Relaxed structures from a DFT study of Pd on Ni's site at the antiphase boundary on (110) in NiAl (Pm-3m)

They can include metastable forms and reference structures, such as a clean host or a free molecule. Learned potentials proposed many of the starting structures, and made any amorphous part.

A guest at one site (Al72Ni71Pd), relaxed in r2SCAN:
144
Lattice="0 8.1003 0 -8.5917 0 0 -1.4319 -2.842 24.3886" pbc="T T T"
Al -7.165 0.418 0.948
Al -4.301 0.418 0.949
Al -1.436 0.418 0.948
Ni -8.597 2.444 0.953
Ni -5.733 2.443 0.953
Ni -2.869 2.443 0.954
Al -7.164 4.468 0.952
Al -4.301 4.468 0.953
Al -1.437 4.468 0.952
Ni -8.597 6.493 0.953
Ni -5.733 6.494 0.953
Ni -2.869 6.494 0.953
Ni -8.597 0.415 2.972
Ni -5.735 0.416 2.969
Ni -2.867 0.416 2.969
Al -7.166 2.442 2.973
Al -4.301 2.443 2.972
Al -1.436 2.442 2.973
Ni -8.597 4.466 2.976
Ni -5.734 4.466 2.977
Ni -2.868 4.466 2.977
Al -7.165 6.492 2.973
Al -4.301 6.492 2.972
Al -1.437 6.492 2.973
Al -7.166 0.424 4.996
Al -4.301 0.423 4.987
Al -1.436 0.423 4.996
Ni -5.734 2.449 4.99
Ni -2.868 2.448 4.99
Ni -8.597 2.45 4.993
Al -7.165 4.474 5.001
Al -4.301 4.473 5
Al -1.437 4.474 5.001
Ni -8.597 6.498 4.992
Ni -5.734 6.497 4.99
Ni -2.869 6.497 4.99
Ni -8.598 0.434 7.026
Ni -5.722 0.436 7.008
Ni -2.881 0.436 7.009
Al -7.165 2.454 7.016
Al -4.301 2.456 7.012
Al -1.438 2.454 7.016
Ni -8.598 4.486 7.03
Ni -5.734 4.486 7.029
Ni -2.87 4.486 7.029
Al -7.164 6.503 7.015
Al -4.301 6.503 7.013
Al -1.439 6.503 7.015
Al -7.135 0.407 9.016
Al -1.468 0.407 9.015
Ni -8.597 2.442 9.043
Ni -5.728 2.437 9.04
Ni -2.876 2.437 9.04
Ni -8.598 6.466 9.037
Ni -5.728 6.481 9.043
Ni -2.875 6.481 9.043
Al -4.301 0.409 9.051
Al -7.161 4.457 9.057
Al -4.301 4.459 9.051
Al -1.442 4.457 9.057
Al -4.302 2.418 11.035
Al -7.131 2.479 11.035
Al -1.472 2.48 11.035
Al -7.126 6.432 11.041
Al -1.477 6.432 11.042
Al -4.301 6.494 11.038
Pd -8.597 0.392 11.09
Ni -5.727 0.4 11.065
Ni -2.874 0.401 11.065
Ni -8.597 4.452 11.069
Ni -5.698 4.45 11.072
Ni -2.904 4.45 11.072
Ni -7.122 -0.398 13.245
Ni -4.3 -0.373 13.207
Ni -1.479 -0.398 13.246
Al -5.736 1.639 13.238
Al -2.864 1.639 13.238
Ni -7.163 3.682 13.202
Ni -4.3 3.66 13.206
Ni -1.438 3.682 13.202
Al -8.596 5.699 13.24
Al -5.717 5.684 13.245
Al -2.883 5.683 13.245
Al -8.596 1.659 13.283
Al -8.596 -0.387 15.218
Al -5.722 -0.388 15.228
Al -2.878 -0.388 15.229
Ni -7.155 1.637 15.238
Ni -4.3 1.644 15.226
Ni -1.445 1.637 15.239
Al -8.596 3.668 15.214
Al -5.732 3.662 15.213
Al -2.868 3.662 15.213
Ni -7.159 5.69 15.224
Ni -4.3 5.682 15.237
Ni -1.441 5.69 15.224
Ni -7.164 -0.416 17.246
Ni -1.435 -0.416 17.246
Ni -7.163 3.635 17.236
Ni -4.299 3.636 17.24
Ni -1.436 3.635 17.236
Al -8.596 5.667 17.25
Ni -4.3 -0.416 17.25
Al -8.596 1.617 17.255
Al -5.73 1.617 17.258
Al -2.87 1.617 17.258
Al -5.733 5.666 17.255
Al -2.867 5.666 17.255
Al -8.596 -0.404 19.271
Al -5.733 -0.404 19.272
Al -2.868 -0.404 19.272
Ni -7.165 1.621 19.28
Ni -4.3 1.622 19.279
Ni -1.436 1.621 19.28
Al -8.596 3.646 19.266
Al -5.733 3.646 19.267
Al -2.867 3.646 19.267
Ni -7.166 5.672 19.275
Ni -4.3 5.671 19.278
Ni -1.435 5.672 19.275
Al -8.597 -2.423 21.294
Al -5.733 -2.423 21.294
Al -2.868 -2.423 21.294
Ni -7.165 -0.396 21.296
Ni -4.301 -0.396 21.296
Ni -1.436 -0.395 21.296
Al -8.596 1.628 21.297
Al -5.733 1.628 21.296
Al -2.869 1.628 21.296
Ni -7.165 3.654 21.292
Ni -4.301 3.654 21.292
Ni -1.436 3.654 21.292
Ni -7.164 -2.424 23.312
Ni -4.3 -2.424 23.313
Ni -1.437 -2.424 23.313
Al -8.597 -0.398 23.318
Al -5.733 -0.399 23.318
Al -2.869 -0.398 23.318
Ni -7.164 1.626 23.316
Ni -4.301 1.626 23.316
Ni -1.437 1.626 23.316
Al -8.597 3.652 23.317
Al -5.733 3.652 23.316
Al -2.869 3.652 23.316

A guest at one site (Al72Ni71Pd), relaxed in r2SCAN:
144
Lattice="0 8.1003 0 -8.5917 0 0 -1.4319 -2.842 24.3886" pbc="T T T"
Al -7.165 0.418 0.947
Al -4.301 0.418 0.946
Al -1.437 0.418 0.947
Ni -8.597 2.443 0.948
Ni -5.734 2.444 0.944
Ni -2.867 2.444 0.943
Al -7.165 4.469 0.947
Al -4.301 4.47 0.946
Al -1.437 4.469 0.947
Ni -8.597 6.494 0.953
Ni -5.734 6.494 0.954
Ni -2.868 6.494 0.953
Ni -8.597 0.417 2.971
Ni -5.733 0.415 2.971
Ni -2.869 0.415 2.971
Al -7.164 2.443 2.965
Al -4.301 2.443 2.955
Al -1.437 2.443 2.965
Ni -8.597 4.466 2.972
Ni -5.733 4.468 2.97
Ni -2.869 4.468 2.97
Al -7.166 6.493 2.973
Al -4.301 6.493 2.972
Al -1.436 6.493 2.973
Al -7.164 0.423 4.997
Al -4.301 0.421 4.996
Al -1.438 0.423 4.997
Ni -8.597 2.449 4.98
Ni -5.718 2.448 4.966
Ni -2.884 2.448 4.966
Al -7.165 4.476 4.998
Al -4.301 4.477 4.995
Al -1.438 4.476 4.998
Ni -8.597 6.501 4.992
Ni -5.734 6.498 4.993
Ni -2.868 6.499 4.993
Ni -8.598 0.431 7.028
Ni -5.729 0.434 7.03
Ni -2.874 0.434 7.03
Al -7.127 2.455 6.963
Al -4.301 2.454 7.015
Al -1.475 2.456 6.963
Ni -8.598 4.487 7.033
Ni -5.727 4.489 7.028
Ni -2.877 4.489 7.028
Al -7.164 6.504 7.02
Al -4.301 6.506 7.015
Al -1.439 6.503 7.02
Pd -8.597 2.432 9.046
Ni -5.732 2.433 9.049
Ni -2.871 2.434 9.049
Al -7.128 0.359 9.068
Al -4.301 0.417 9.066
Al -1.475 0.359 9.068
Al -4.301 4.449 9.064
Al -7.127 4.506 9.066
Al -1.475 4.507 9.067
Ni -8.597 6.482 9.053
Ni -5.703 6.483 9.055
Ni -2.9 6.483 9.055
Al -4.301 2.429 11.043
Al -7.163 6.48 11.045
Al -1.44 6.48 11.045
Ni -8.597 0.395 11.08
Ni -5.725 0.396 11.086
Ni -2.876 0.396 11.086
Al -7.123 2.428 11.095
Al -1.48 2.428 11.095
Ni -8.596 4.453 11.083
Ni -5.726 4.452 11.082
Ni -2.876 4.452 11.082
Al -4.302 6.48 11.053
Ni -7.164 -0.376 13.203
Ni -4.301 -0.384 13.213
Ni -1.437 -0.376 13.203
Al -8.596 1.642 13.247
Ni -7.161 3.675 13.218
Ni -4.3 3.673 13.207
Ni -1.44 3.675 13.218
Al -8.596 5.692 13.24
Al -5.733 5.691 13.243
Al -2.867 5.691 13.243
Al -5.723 1.636 13.256
Al -2.877 1.635 13.256
Al -8.596 -0.388 15.211
Al -5.734 -0.389 15.214
Al -2.866 -0.389 15.214
Ni -7.164 1.637 15.231
Ni -4.3 1.636 15.236
Ni -1.436 1.637 15.231
Al -8.596 3.662 15.218
Al -5.73 3.663 15.218
Al -2.87 3.663 15.218
Ni -7.165 5.686 15.226
Ni -4.3 5.689 15.227
Ni -1.435 5.686 15.226
Ni -7.164 -0.418 17.236
Ni -4.3 -0.416 17.237
Ni -1.435 -0.418 17.237
Ni -7.163 3.634 17.242
Ni -4.299 3.634 17.24
Ni -1.436 3.634 17.242
Al -8.596 1.615 17.253
Al -5.733 1.615 17.254
Al -2.867 1.615 17.254
Al -8.596 5.665 17.251
Al -5.732 5.665 17.251
Al -2.868 5.665 17.251
Al -8.596 -0.404 19.265
Al -5.733 -0.404 19.264
Al -2.868 -0.404 19.264
Ni -7.165 1.622 19.276
Ni -4.3 1.621 19.277
Ni -1.436 1.622 19.276
Al -8.596 3.646 19.267
Al -5.732 3.646 19.267
Al -2.869 3.646 19.267
Ni -7.164 5.672 19.274
Ni -4.3 5.672 19.273
Ni -1.436 5.671 19.273
Al -8.597 -2.423 21.292
Al -5.733 -2.423 21.291
Al -2.868 -2.423 21.291
Ni -7.165 -0.396 21.288
Ni -4.3 -0.396 21.288
Ni -1.437 -0.396 21.288
Al -8.597 1.627 21.293
Al -5.733 1.627 21.293
Al -2.868 1.628 21.293
Ni -7.164 3.654 21.293
Ni -4.301 3.654 21.293
Ni -1.437 3.654 21.291
Ni -7.165 -2.424 23.31
Ni -4.3 -2.424 23.31
Ni -1.437 -2.424 23.311
Al -8.597 -0.399 23.311
Al -5.733 -0.399 23.311
Al -2.868 -0.399 23.311
Ni -7.164 1.626 23.311
Ni -4.3 1.626 23.311
Ni -1.437 1.627 23.312
Al -8.597 3.652 23.315
Al -5.733 3.652 23.316
Al -2.869 3.652 23.315

A guest at one site (Al72Ni71Pd), relaxed in r2SCAN:
144
Lattice="0 8.1003 0 -8.5917 0 0 -1.4319 -2.842 24.3886" pbc="T T T"
Al -7.164 0.419 0.941
Al -4.301 0.419 0.931
Al -1.437 0.419 0.941
Ni -8.597 2.444 0.947
Ni -5.733 2.446 0.946
Ni -2.869 2.445 0.946
Al -7.165 4.469 0.946
Al -4.301 4.469 0.946
Al -1.437 4.469 0.946
Ni -8.597 6.494 0.948
Ni -5.733 6.493 0.946
Ni -2.869 6.493 0.946
Ni -5.718 0.416 2.95
Ni -2.884 0.416 2.95
Ni -8.597 0.416 2.964
Al -7.164 2.444 2.968
Al -4.301 2.446 2.965
Al -1.438 2.444 2.968
Ni -8.597 4.466 2.968
Ni -5.734 4.466 2.972
Ni -2.868 4.466 2.972
Al -7.164 6.492 2.969
Al -4.301 6.49 2.966
Al -1.437 6.492 2.969
Al -7.128 0.423 4.949
Al -1.474 0.423 4.949
Al -4.301 0.424 5
Ni -8.597 2.453 4.988
Ni -5.728 2.45 4.989
Ni -2.875 2.45 4.989
Al -7.164 4.474 5
Al -4.301 4.473 4.996
Al -1.439 4.474 5
Ni -8.597 6.497 4.993
Ni -5.726 6.496 4.99
Ni -2.875 6.496 4.99
Pd -8.598 0.432 7.039
Ni -5.733 0.436 7.039
Ni -2.87 0.436 7.039
Al -4.301 2.443 7.025
Al -7.128 2.505 7.023
Al -1.475 2.505 7.024
Ni -8.598 4.485 7.039
Ni -5.7 4.484 7.038
Ni -2.903 4.484 7.039
Al -7.127 6.452 7.026
Al -4.301 6.515 7.025
Al -1.476 6.452 7.026
Al -7.129 0.403 9.125
Al -4.301 0.405 9.073
Al -1.474 0.403 9.125
Ni -8.598 2.435 9.063
Ni -5.729 2.431 9.061
Ni -2.874 2.431 9.061
Al -7.164 4.455 9.073
Al -4.301 4.454 9.078
Al -1.439 4.455 9.073
Ni -8.597 6.476 9.061
Ni -5.727 6.477 9.062
Ni -2.876 6.477 9.062
Al -7.164 2.428 11.049
Al -4.301 2.43 11.05
Al -1.439 2.428 11.049
Al -7.165 6.474 11.048
Al -1.438 6.474 11.048
Ni -8.597 0.395 11.089
Ni -5.715 0.392 11.103
Ni -2.887 0.392 11.103
Ni -8.597 4.445 11.084
Ni -5.734 4.445 11.082
Ni -2.867 4.445 11.082
Al -4.302 6.471 11.051
Ni -7.165 -0.379 13.207
Ni -4.301 -0.383 13.214
Ni -1.436 -0.378 13.207
Al -8.596 1.642 13.243
Al -5.731 1.642 13.246
Al -2.869 1.642 13.246
Ni -7.164 3.672 13.206
Ni -4.3 3.674 13.206
Ni -1.437 3.671 13.206
Al -8.596 5.691 13.241
Al -5.733 5.691 13.241
Al -2.867 5.691 13.242
Al -8.596 -0.386 15.212
Al -5.733 -0.386 15.213
Al -2.867 -0.386 15.213
Ni -7.164 1.639 15.227
Ni -4.3 1.64 15.228
Ni -1.436 1.64 15.227
Al -8.596 3.664 15.211
Al -5.732 3.664 15.211
Al -2.868 3.664 15.211
Ni -7.165 5.689 15.225
Ni -4.3 5.69 15.225
Ni -1.435 5.689 15.225
Ni -7.164 -0.414 17.236
Ni -4.3 -0.414 17.236
Ni -1.435 -0.413 17.236
Al -8.596 1.618 17.25
Al -5.732 1.618 17.25
Al -2.869 1.618 17.25
Ni -7.164 3.637 17.235
Ni -4.3 3.637 17.234
Ni -1.435 3.637 17.235
Al -8.596 5.668 17.248
Al -5.732 5.668 17.248
Al -2.868 5.668 17.248
Al -8.596 -0.403 19.263
Al -5.732 -0.403 19.263
Al -2.868 -0.403 19.263
Ni -7.164 1.623 19.273
Ni -4.301 1.622 19.273
Ni -1.436 1.622 19.272
Al -8.596 3.647 19.263
Al -5.732 3.647 19.262
Al -2.868 3.647 19.262
Ni -7.164 5.673 19.269
Ni -4.3 5.673 19.27
Ni -1.437 5.672 19.269
Al -8.597 -2.422 21.287
Al -5.733 -2.422 21.286
Al -2.868 -2.422 21.287
Ni -7.165 -0.395 21.287
Ni -4.3 -0.395 21.287
Ni -1.437 -0.394 21.287
Al -8.597 1.629 21.29
Al -5.733 1.628 21.29
Al -2.869 1.628 21.29
Ni -7.165 3.655 21.287
Ni -4.3 3.655 21.287
Ni -1.437 3.655 21.287
Ni -7.166 -2.423 23.303
Ni -4.299 -2.423 23.303
Ni -1.437 -2.423 23.308
Al -8.597 -0.397 23.31
Al -5.733 -0.397 23.31
Al -2.868 -0.397 23.31
Ni -7.165 1.627 23.311
Ni -4.3 1.627 23.311
Ni -1.437 1.627 23.311
Al -8.597 3.652 23.311
Al -5.733 3.652 23.31
Al -2.868 3.652 23.311

A guest at one site (Al72Ni71Pd), relaxed in r2SCAN:
144
Lattice="0 8.1003 0 -8.5917 0 0 -1.4319 -2.842 24.3886" pbc="T T T"
Al -7.128 0.418 0.894
Al -4.301 0.418 0.945
Al -1.474 0.418 0.894
Ni -8.597 2.447 0.947
Ni -5.727 2.446 0.947
Ni -2.875 2.446 0.947
Al -7.163 4.468 0.946
Al -4.301 4.468 0.941
Al -1.439 4.468 0.946
Ni -8.597 6.489 0.945
Ni -5.727 6.491 0.946
Ni -2.874 6.491 0.946
Pd -8.597 0.416 2.98
Ni -5.732 0.415 2.98
Ni -2.87 0.415 2.98
Al -4.301 2.431 2.979
Al -7.127 2.492 2.979
Al -1.474 2.492 2.979
Ni -8.597 4.465 2.98
Ni -5.701 4.466 2.98
Ni -2.901 4.466 2.981
Al -7.128 6.441 2.978
Al -1.474 6.442 2.978
Al -4.301 6.503 2.978
Al -4.301 0.423 5.017
Ni -8.597 2.452 5.009
Ni -5.727 2.45 5.009
Ni -2.876 2.451 5.009
Al -7.163 4.473 5.016
Al -4.301 4.474 5.021
Al -1.439 4.473 5.016
Ni -8.597 6.493 5.009
Ni -5.728 6.495 5.008
Ni -2.874 6.495 5.008
Al -7.129 0.423 5.068
Al -1.474 0.423 5.067
Al -7.164 2.454 7.036
Al -4.301 2.457 7.038
Al -1.438 2.454 7.036
Ni -8.598 4.485 7.049
Ni -5.735 4.485 7.047
Ni -2.869 4.485 7.047
Al -7.164 6.502 7.035
Al -4.301 6.501 7.037
Al -1.438 6.502 7.036
Ni -8.598 0.435 7.055
Ni -5.719 0.435 7.07
Ni -2.885 0.435 7.07
Al -7.165 0.407 9.078
Al -4.301 0.406 9.088
Al -1.437 0.406 9.078
Ni -8.597 2.431 9.06
Ni -5.733 2.432 9.062
Ni -2.87 2.432 9.062
Al -7.165 4.456 9.073
Al -4.301 4.457 9.073
Al -1.437 4.456 9.073
Ni -8.597 6.482 9.059
Ni -5.734 6.481 9.061
Ni -2.869 6.48 9.061
Al -7.165 2.43 11.045
Al -4.301 2.43 11.046
Al -1.437 2.43 11.044
Al -7.166 6.479 11.044
Al -4.301 6.478 11.045
Al -1.437 6.479 11.044
Ni -8.597 0.398 11.081
Ni -5.735 0.397 11.084
Ni -2.867 0.397 11.084
Ni -8.597 4.448 11.077
Ni -5.734 4.448 11.077
Ni -2.868 4.448 11.077
Ni -7.165 -0.378 13.202
Ni -4.3 -0.378 13.202
Ni -1.436 -0.378 13.201
Al -8.596 1.642 13.237
Al -5.732 1.642 13.237
Al -2.868 1.642 13.237
Ni -7.165 3.673 13.2
Ni -4.301 3.674 13.2
Ni -1.437 3.673 13.2
Al -8.596 5.692 13.235
Al -5.732 5.692 13.235
Al -2.868 5.692 13.235
Al -8.596 -0.386 15.205
Al -5.732 -0.386 15.206
Al -2.868 -0.386 15.205
Ni -7.164 1.639 15.221
Ni -4.3 1.639 15.221
Ni -1.436 1.639 15.22
Al -8.596 3.664 15.205
Al -5.732 3.664 15.205
Al -2.868 3.664 15.205
Ni -7.164 5.689 15.218
Ni -4.299 5.689 15.218
Ni -1.436 5.689 15.218
Ni -7.164 -0.415 17.229
Ni -4.299 -0.415 17.228
Ni -1.435 -0.415 17.229
Al -8.596 1.617 17.243
Al -5.732 1.617 17.244
Al -2.868 1.617 17.243
Ni -7.164 3.636 17.228
Ni -4.299 3.636 17.228
Ni -1.436 3.635 17.228
Al -8.597 5.667 17.24
Al -5.732 5.667 17.24
Al -2.867 5.667 17.24
Al -8.596 -0.403 19.256
Al -5.732 -0.403 19.255
Al -2.868 -0.403 19.256
Ni -7.165 1.622 19.268
Ni -4.299 1.622 19.268
Ni -1.437 1.622 19.267
Al -8.596 3.646 19.256
Al -5.732 3.646 19.255
Al -2.868 3.646 19.256
Ni -7.166 5.672 19.26
Ni -4.299 5.672 19.26
Ni -1.436 5.672 19.264
Al -8.596 -2.422 21.28
Al -5.733 -2.423 21.269
Al -2.869 -2.423 21.28
Ni -7.165 -0.394 21.281
Ni -4.3 -0.395 21.281
Ni -1.437 -0.396 21.283
Al -8.597 1.628 21.285
Al -5.733 1.628 21.284
Al -2.868 1.628 21.285
Ni -7.165 3.653 21.28
Ni -4.301 3.653 21.28
Ni -1.437 3.655 21.282
Ni -7.15 -2.424 23.283
Ni -4.315 -2.424 23.283
Ni -1.437 -2.424 23.298
Al -8.596 -0.397 23.307
Al -5.733 -0.396 23.305
Al -2.87 -0.397 23.307
Ni -7.165 1.626 23.306
Ni -4.3 1.626 23.306
Ni -1.437 1.626 23.305
Al -5.733 3.649 23.304
Al -8.596 3.65 23.306
Al -2.87 3.65 23.306

A guest at one site (Al72Ni71Pd), relaxed in r2SCAN:
144
Lattice="0 8.1003 0 -8.5917 0 0 -1.4319 -2.842 24.3886" pbc="T T T"
Al -7.127 0.368 0.954
Al -4.301 0.429 0.954
Al -1.474 0.368 0.954
Pd -8.597 2.443 0.955
Ni -5.732 2.444 0.957
Ni -2.87 2.444 0.957
Al -7.127 4.519 0.953
Al -4.301 4.458 0.953
Al -1.475 4.519 0.953
Ni -8.597 6.494 0.956
Ni -5.7 6.494 0.956
Ni -2.902 6.494 0.957
Ni -8.596 0.411 2.99
Ni -5.727 0.413 2.99
Ni -2.875 0.413 2.99
Al -7.128 2.442 3.038
Al -4.301 2.442 2.987
Al -1.474 2.443 3.038
Ni -8.597 4.47 2.99
Ni -5.727 4.468 2.989
Ni -2.875 4.469 2.99
Al -7.163 6.493 2.986
Al -4.301 6.493 2.991
Al -1.438 6.493 2.986
Al -7.164 0.422 5.018
Al -4.301 0.42 5.021
Al -1.438 0.422 5.019
Ni -8.597 2.449 5.016
Ni -5.718 2.449 5.031
Ni -2.885 2.449 5.031
Al -7.164 4.475 5.018
Al -4.301 4.477 5.021
Al -1.438 4.475 5.018
Ni -8.597 6.499 5.01
Ni -5.734 6.498 5.007
Ni -2.868 6.498 5.007
Ni -8.597 0.434 7.047
Ni -5.734 0.433 7.049
Ni -2.87 0.433 7.049
Al -7.165 2.453 7.037
Al -4.301 2.453 7.048
Al -1.437 2.453 7.037
Ni -8.598 4.485 7.047
Ni -5.734 4.486 7.049
Ni -2.87 4.486 7.048
Al -7.165 6.503 7.032
Al -4.301 6.503 7.033
Al -1.437 6.503 7.032
Al -7.166 0.405 9.072
Al -4.301 0.405 9.073
Al -1.437 0.405 9.072
Ni -8.597 2.43 9.058
Ni -5.735 2.43 9.062
Ni -2.868 2.43 9.062
Al -7.165 4.456 9.072
Al -4.301 4.456 9.073
Al -1.437 4.456 9.072
Ni -8.597 6.48 9.056
Ni -5.734 6.48 9.055
Ni -2.869 6.48 9.055
Al -7.166 2.428 11.043
Al -4.301 2.428 11.043
Al -1.437 2.428 11.043
Al -7.165 6.478 11.04
Al -4.301 6.478 11.04
Al -1.438 6.478 11.04
Ni -8.597 0.396 11.076
Ni -5.733 0.397 11.076
Ni -2.869 0.397 11.076
Ni -8.596 4.447 11.077
Ni -5.733 4.446 11.077
Ni -2.868 4.446 11.077
Ni -7.165 -0.378 13.196
Ni -4.3 -0.378 13.196
Ni -1.437 -0.378 13.196
Al -8.596 1.641 13.234
Al -5.732 1.641 13.233
Al -2.868 1.641 13.233
Ni -7.164 3.672 13.199
Ni -4.301 3.672 13.199
Ni -1.437 3.672 13.198
Al -8.596 5.691 13.232
Al -5.732 5.691 13.232
Al -2.868 5.691 13.232
Al -8.597 -0.386 15.2
Al -5.732 -0.386 15.199
Al -2.867 -0.386 15.2
Ni -7.164 1.639 15.216
Ni -4.299 1.639 15.216
Ni -1.436 1.639 15.216
Al -8.596 3.664 15.203
Al -5.732 3.664 15.204
Al -2.868 3.664 15.203
Ni -7.164 5.689 15.215
Ni -4.3 5.689 15.216
Ni -1.436 5.689 15.216
Ni -7.165 -0.415 17.22
Ni -4.298 -0.414 17.22
Ni -1.436 -0.414 17.225
Al -8.596 1.617 17.239
Al -5.732 1.618 17.238
Al -2.868 1.617 17.239
Ni -7.164 3.636 17.229
Ni -4.298 3.636 17.228
Ni -1.436 3.636 17.228
Al -8.596 5.667 17.239
Al -5.732 5.666 17.238
Al -2.868 5.667 17.239
Al -5.732 -0.403 19.24
Al -8.596 -0.403 19.25
Al -2.869 -0.403 19.25
Ni -7.164 1.624 19.262
Ni -4.3 1.623 19.262
Ni -1.436 1.622 19.263
Al -8.596 3.647 19.256
Al -5.732 3.647 19.255
Al -2.868 3.647 19.256
Ni -7.164 5.671 19.261
Ni -4.3 5.671 19.261
Ni -1.437 5.672 19.263
Al -8.596 -2.423 21.281
Al -5.733 -2.425 21.279
Al -2.869 -2.423 21.281
Ni -7.15 -0.395 21.259
Ni -4.315 -0.395 21.26
Ni -1.437 -0.395 21.274
Al -8.596 1.629 21.281
Al -5.733 1.631 21.279
Al -2.869 1.629 21.282
Ni -7.165 3.655 21.282
Ni -4.3 3.655 21.282
Ni -1.437 3.655 21.28
Ni -7.158 -2.426 23.305
Ni -4.306 -2.426 23.305
Ni -1.437 -2.427 23.305
Al -8.559 -0.398 23.258
Al -5.733 -0.398 23.309
Al -2.906 -0.398 23.257
Ni -7.159 1.63 23.304
Ni -4.306 1.629 23.305
Ni -1.437 1.631 23.305
Al -8.595 3.652 23.309
Al -5.733 3.652 23.305
Al -2.87 3.652 23.31
